Relaxed structures: I41/amd HfSiO4(110) on P21/m Zn3Mo2O9(001)

4 cells of HfSiO4(110) on 2 of Zn3Mo2O9(001), with [1-1-1] along [1-10]; the film is strained by +4.1% and −4.9% in the plane and +1.0% along its normal. The learned potential PET-MAD placed the film on the substrate, for up to three pairs of terminations. DFT then relaxed up to 6 Å on each side of the interface, with the rest of the substrate held and the rest of the film rigid, and the same atoms of each slab alone.

The interface (Hf32Mo24O236Si32Zn36), relaxed in r2SCAN+rVV10:
360
Lattice="7.0909 7.7214 0 -7.0909 7.7214 0 0 0 53.76" pbc="T T F"
O -1.772 7.924 6.675
O 5.319 7.924 6.675
O 0.253 2.396 7.028
O -3.299 5.528 7.026
O -0.247 5.529 7.029
O 3.792 5.528 7.026
O -3.799 10.116 7.021
O 0.253 10.117 7.028
O 3.292 10.116 7.021
O -0.247 13.25 7.029
Zn -1.775 2.044 7.207
Zn -1.775 9.766 7.207
O -5.32 7.71 7.255
O 1.771 7.71 7.255
Zn -5.32 5.798 7.368
Zn 1.771 5.798 7.368
Mo -1.773 6.35 7.47
Mo 5.317 6.35 7.47
Mo -5.318 9.425 7.662
Mo 1.773 9.425 7.662
O -1.781 2.271 9.099
O 1.778 5.024 9.126
O -1.781 9.992 9.099
O 1.778 12.745 9.126
O -1.776 6.626 9.211
O 5.315 6.626 9.211
O -5.315 9.541 9.422
O 1.776 9.54 9.422
Mo -1.772 2.496 10.828
Mo 1.774 5.426 10.838
Mo -1.772 10.218 10.828
Mo 1.774 13.148 10.838
O -1.766 4.222 11.126
Zn -1.773 6.159 11.106
Zn 5.318 6.159 11.106
O -1.766 11.943 11.126
O -3.886 6.393 11.252
O 0.344 6.393 11.251
O 3.205 6.393 11.252
O 0.344 14.114 11.251
Zn 1.773 1.985 11.37
Zn 1.773 9.707 11.37
O -0.33 1.722 11.515
O -3.213 9.448 11.523
O -0.33 9.443 11.515
O 3.878 9.448 11.523
O 1.773 3.917 11.738
O 1.773 11.638 11.738
Zn 0 0.067 12.916
O -1.773 7.024 12.87
O 5.318 7.024 12.87
Zn -3.545 7.788 12.916
Zn 0 7.788 12.916
Zn 3.545 7.788 12.916
O -5.318 8.552 12.962
O 1.773 8.552 12.962
O -1.773 3.938 14.094
O -1.773 11.659 14.094
Zn -1.773 5.861 14.437
Zn 5.318 5.861 14.437
O -3.886 6.18 14.397
O 0.341 6.18 14.397
O 3.205 6.18 14.397
O 0.341 13.901 14.397
O -0.34 1.468 14.563
O -3.205 9.19 14.563
O -0.34 9.19 14.563
O 3.886 9.19 14.563
Zn -5.318 9.488 14.672
Zn 1.773 9.488 14.672
O 1.773 3.695 14.846
O 1.773 11.416 14.846
Mo -1.773 2.427 15.003
Mo -1.773 10.148 15.003
Mo 1.773 5.429 15.14
Mo 1.773 13.15 15.14
O -1.773 5.999 16.373
O 5.318 5.999 16.373
O -5.318 8.886 16.53
O 1.773 8.886 16.53
O -1.773 2.796 16.721
O -1.773 10.517 16.721
O 1.773 5.683 16.877
O 1.773 13.404 16.877
Mo -1.773 6.253 18.111
Mo 5.318 6.253 18.111
Mo -5.318 9.255 18.248
Mo 1.773 9.255 18.248
O -1.773 7.987 18.405
O 5.318 7.987 18.405
Zn -1.773 2.194 18.578
Zn -1.773 9.915 18.578
O 0.34 2.492 18.688
O -3.886 10.214 18.688
O 0.34 10.214 18.688
O 3.205 10.214 18.688
Zn -5.318 5.821 18.814
Zn 1.773 5.821 18.814
O -3.205 5.502 18.853
O -0.341 5.502 18.853
O 3.886 5.502 18.853
O -0.341 13.223 18.853
O -5.318 7.744 19.156
O 1.773 7.744 19.156
O -1.773 3.13 20.288
Zn -3.545 3.894 20.335
Zn 0 3.894 20.335
Zn 3.545 3.894 20.335
O -1.773 10.852 20.288
Zn 0 11.615 20.335
O 1.773 4.658 20.381
O 1.773 12.379 20.381
O -1.773 7.765 21.513
O 5.318 7.765 21.513
O 0.341 2.286 21.816
O -3.886 10.008 21.816
O 0.341 10.008 21.816
O 3.205 10.008 21.816
Zn -1.773 1.967 21.856
Zn -1.773 9.688 21.856
O -3.205 5.296 21.981
O -0.34 5.296 21.981
O 3.886 5.296 21.981
O -0.34 13.017 21.981
Zn 1.773 5.594 22.091
Zn 1.773 13.316 22.091
O -5.318 7.522 22.264
O 1.773 7.522 22.264
Mo -1.773 6.254 22.422
Mo 5.318 6.254 22.422
Mo -5.318 9.256 22.558
Mo 1.773 9.256 22.558
O 1.905 12.242 23.684
O -1.566 1.857 23.842
O -1.978 9.828 23.805
O 1.601 5.095 24.009
O -1.721 6.644 24.143
O 5.221 6.457 24.155
O -5.316 9.601 24.244
O 1.809 9.444 24.321
O 0.661 14.469 25.137
Mo 1.73 13.086 25.214
O -0.986 4.17 25.339
Mo -1.369 2.464 25.463
Mo -2.118 9.939 25.538
Mo 1.642 5.411 25.719
O -3.757 5.856 25.825
Zn -1.686 5.865 25.998
O 2.998 6.515 26.013
Zn 2.094 10.292 26.013
O -2.236 11.648 25.977
Zn 4.951 5.805 26.054
O -3.493 8.973 26.211
O -0.637 9.264 26.175
O 4.116 9.991 26.275
O 1.041 11.88 26.298
O -0.009 1.759 26.365
O 0.276 6.41 26.396
O 1.938 3.951 26.633
Zn 0.09 15.203 26.873
O 5.355 7.39 26.952
Zn -5.175 9.756 27.11
Zn 3.623 8.135 27.176
Zn 0.406 8.122 27.347
Zn -3.617 7.226 27.384
O 1.877 9.316 27.605
O -5.353 7.741 27.817
O -2.119 6.234 27.882
O -2.66 9.698 28.744
O 2.697 11.63 28.75
O -0.699 3.977 28.794
O 4.542 5.407 28.756
O 2.845 7.618 28.919
O 0.497 13.503 28.909
O 1.368 2.145 29.001
O -0.471 7.918 29.015
Hf -1.099 5.812 29.591
Hf 2.42 9.777 29.602
Si 1.63 12.554 29.555
Si 0.105 2.88 29.693
Si 3.702 6.477 29.683
Si -1.732 8.712 29.66
Hf -6.133 7.698 29.789
Hf -2.665 11.455 29.898
O -0.606 1.465 30.249
O -2.414 7.443 30.432
O 2.877 5.289 30.455
O -4.77 5.996 30.488
O 1.088 11.259 30.461
O -1.296 9.862 30.708
O 4.421 7.391 30.771
O 0.482 3.74 30.981
O 3.917 10.185 30.992
O -2.225 5.006 31.075
O 0.322 6.365 31.085
O 1.379 8.888 31.136
O -4.908 8.322 31.265
O -3.885 10.771 31.322
O -1.406 12.245 31.256
O -0.182 14.687 31.366
Si -2.676 3.702 31.958
Hf -3.535 6.626 32.028
Si 0.882 7.588 31.997
Hf 5.392 8.53 32.026
Hf 1.776 4.692 32.093
Hf 0.035 10.51 32.11
Si -4.387 9.525 32.202
Si -0.813 13.44 32.163
O -1.535 2.899 32.816
O -3.799 4.539 32.833
O 2.028 6.771 32.849
O -0.217 8.428 32.9
O 0.302 12.518 32.943
O -3.238 8.646 32.95
O 1.646 2.625 33.103
O 5.214 6.522 33.091
O -0.195 0.759 33.538
O 3.353 4.605 33.535
O -1.984 6.478 33.504
O -5.038 6.743 33.53
O 3.817 8.692 33.503
O 1.558 10.36 33.54
O -1.494 10.61 33.543
O 0.29 4.825 33.569
Hf 0.032 2.767 34.413
Si -0.852 5.663 34.366
Hf 3.578 6.628 34.413
Si -6.171 7.594 34.366
Hf -1.74 8.558 34.413
Si 2.693 9.524 34.366
Si -2.625 11.454 34.366
Hf 1.805 12.419 34.413
O -1.331 4.429 35.283
O -0.381 6.895 35.289
O 2.215 8.29 35.283
O -5.699 8.825 35.289
O -3.104 10.22 35.283
O 3.165 10.756 35.289
O -2.153 12.686 35.289
O 0.442 14.081 35.283
O -1.267 2.069 35.865
O 1.327 3.464 35.869
O -3.991 5.395 35.869
O 2.279 5.93 35.865
O 4.873 7.325 35.869
O -3.04 7.861 35.865
O -0.445 9.255 35.869
O 0.506 11.721 35.865
Hf -2.625 3.733 36.74
Hf 0.921 7.594 36.74
Hf -4.398 9.524 36.74
Hf -0.852 13.385 36.74
Si 1.805 4.698 36.787
Si -3.513 6.628 36.787
Si 5.35 8.559 36.787
Si 0.032 10.489 36.787
O 2.943 3.873 37.622
O 0.671 5.522 37.627
O -2.375 5.803 37.622
O -4.647 7.453 37.627
O 6.488 7.734 37.622
O 4.217 9.383 37.627
O 1.17 9.664 37.622
O -1.101 11.313 37.627
O 1.171 1.943 38.212
O -1.101 3.592 38.208
O 4.717 5.804 38.212
O 2.445 7.453 38.208
O -0.601 7.734 38.212
O -2.874 9.383 38.208
O 2.944 11.595 38.212
O 0.672 13.244 38.208
Si 0.034 2.768 39.047
Si 3.579 6.628 39.047
Si -1.739 8.559 39.047
Si 1.807 12.42 39.047
Hf -0.854 5.662 39.093
Hf -6.172 7.593 39.093
Hf 2.692 9.523 39.093
Hf -2.627 11.453 39.093
O -0.444 1.534 39.963
O 0.506 4 39.97
O 3.101 5.394 39.963
O -4.812 5.93 39.97
O -2.217 7.325 39.963
O 4.051 7.86 39.97
O -1.267 9.791 39.97
O 1.328 11.185 39.963
O -2.153 4.965 40.546
O 0.441 6.36 40.55
O -4.877 8.29 40.55
O 1.392 8.826 40.546
O 3.987 10.221 40.55
O -3.926 10.756 40.546
O -1.332 12.151 40.55
O -0.38 14.617 40.546
Hf 1.807 4.699 41.421
Hf -3.511 6.629 41.421
Hf 5.352 8.559 41.421
Hf 0.034 10.49 41.421
Si -2.627 3.733 41.468
Si 0.919 7.593 41.468
Si -4.4 9.524 41.468
Si -0.854 13.385 41.468
O 1.567 2.645 42.307
O -1.498 2.89 42.302
O -3.751 4.576 42.307
O 5.113 6.506 42.307
O 2.047 6.75 42.302
O -0.206 8.436 42.307
O -3.271 8.681 42.302
O 0.274 12.541 42.302
O -0.205 0.715 42.896
O 3.341 4.576 42.896
O 0.273 4.823 42.897
O -1.977 6.506 42.896
O -5.045 6.753 42.897
O 3.818 8.684 42.897
O 1.568 10.367 42.896
O -1.5 10.614 42.897
Si -0.854 5.662 43.719
Si -6.172 7.593 43.719
Si 2.691 9.523 43.719
Si -2.627 11.453 43.719
Hf 0.033 2.769 43.792
Hf 3.578 6.629 43.792
Hf -1.74 8.56 43.792
Hf 1.806 12.42 43.792
O -1.38 4.421 44.618
O -0.334 6.901 44.627
O 2.166 8.281 44.618
O -5.653 8.831 44.627
O -3.152 10.212 44.618
O 3.211 10.762 44.627
O -2.107 12.692 44.627
O 0.393 14.073 44.618
O -1.107 2.006 45.305
O 1.166 3.533 45.304
O -4.152 5.464 45.304
O 2.439 5.866 45.305
O 4.712 7.394 45.304
O -2.88 7.797 45.305
O -0.606 9.324 45.304
O 0.666 11.657 45.305
Hf -2.622 3.724 46.039
Hf 0.923 7.584 46.039
Hf -4.395 9.515 46.039
Hf -0.849 13.375 46.039
Si 1.808 4.694 46.292
Si -3.51 6.625 46.292
Si 5.353 8.555 46.292
Si 0.035 10.485 46.292
O 2.747 3.586 47.069
O -2.571 5.516 47.069
O 0.873 5.801 47.08
O 6.293 7.447 47.069
O -4.446 7.731 47.08
O 0.974 9.377 47.069
O 4.418 9.661 47.08
O -0.9 11.592 47.08
